Relaxed surfaces of CaF2 (Fm-3m)

Miller indices refer to the conventional cell with roughly a = 5.5 Å. A slab's termination, or an adsorbate's site, needn't be the most stable one. Unless it was free, the lattice is the bulk crystal's, which may come from another functional.

A (111) slab (5 Ca and 10 F atoms), relaxed in r2SCAN:
15
Lattice="3.8461 0 0 -1.9231 3.3308 0 0 0 29.1516" pbc="T T F"
F 1.923 1.11 7.507
Ca 0 0 8.305
F 0 2.221 9.094
F 0 0 10.643
Ca 0 2.221 11.434
F 1.923 1.11 12.219
F 0 2.221 13.791
Ca 1.923 1.11 14.576
F 0 0 15.361
F 1.923 1.11 16.932
Ca 0 0 17.718
F 0 2.221 18.508
F 0 0 20.058
Ca 0 2.221 20.847
F 1.923 1.11 21.645

A (110) slab (16 Ca and 32 F atoms), relaxed in r2SCAN:
48
Lattice="3.8461 0 0 0 10.8785 0 0 0 30.4045" pbc="T T F"
F 1.923 1.343 7.549
F 1.923 9.536 7.549
Ca 0 0 7.729
F 0 3.957 9.373
F 0 6.922 9.373
F 0 1.319 9.518
Ca 1.923 2.7 9.477
Ca 1.923 8.178 9.477
F 0 9.559 9.518
Ca 0 5.439 11.204
F 1.923 4.085 11.321
F 1.923 6.794 11.321
F 1.923 1.361 11.392
F 1.923 9.517 11.392
Ca 0 0 11.455
F 0 4.088 13.229
F 0 6.79 13.229
F 0 1.37 13.322
Ca 1.923 2.748 13.283
Ca 1.923 8.131 13.283
F 0 9.509 13.322
F 1.923 1.359 15.219
F 1.923 4.08 15.185
Ca 0 5.439 15.152
F 1.923 6.798 15.185
F 1.923 9.519 15.219
Ca 0 0 15.252
Ca 1.923 2.691 17.122
F 0 4.07 17.082
F 0 6.809 17.082
Ca 1.923 8.187 17.122
F 0 1.351 17.175
F 0 9.527 17.175
Ca 0 5.439 18.95
F 1.923 4.078 19.013
F 1.923 6.8 19.013
F 1.923 1.355 19.084
F 1.923 9.524 19.084
Ca 0 0 19.201
Ca 1.923 2.739 20.928
F 0 4.12 20.887
F 0 6.758 20.887
Ca 1.923 8.14 20.928
F 0 1.483 21.031
F 0 9.396 21.031
Ca 0 5.439 22.676
F 1.923 4.096 22.855
F 1.923 6.782 22.855

A (331) slab (10 Ca and 20 F atoms), relaxed in r2SCAN:
30
Lattice="3.8461 0 0 1.9231 8.3824 0 0 0 26.8746" pbc="T T F"
F 1.923 1.465 7.505
Ca 3.846 0.139 7.969
F 3.846 7.258 8.074
F 3.846 4.334 8.745
Ca 1.923 3.119 9.123
F 3.846 1.771 9.466
F 1.923 7.511 9.991
Ca 3.846 6.162 10.2
F 1.923 4.882 10.619
F 1.923 2.222 11.277
Ca 3.846 0.872 11.607
F 3.846 7.932 11.856
F 3.846 5.299 12.475
Ca 1.923 4.001 12.824
F 3.846 2.658 13.128
F 1.923 8.371 13.746
Ca 3.846 7.029 14.051
F 1.923 5.731 14.399
F 1.923 3.098 15.019
Ca 3.846 1.776 15.267
F 1.923 0.426 15.598
F 3.846 6.148 16.256
Ca 1.923 4.868 16.674
F 3.846 3.518 16.883
F 3.846 0.876 17.409
Ca 3.846 7.911 17.752
F 1.923 6.695 18.129
F 1.923 3.772 18.8
Ca 3.846 2.508 18.905
F 1.923 1.182 19.369
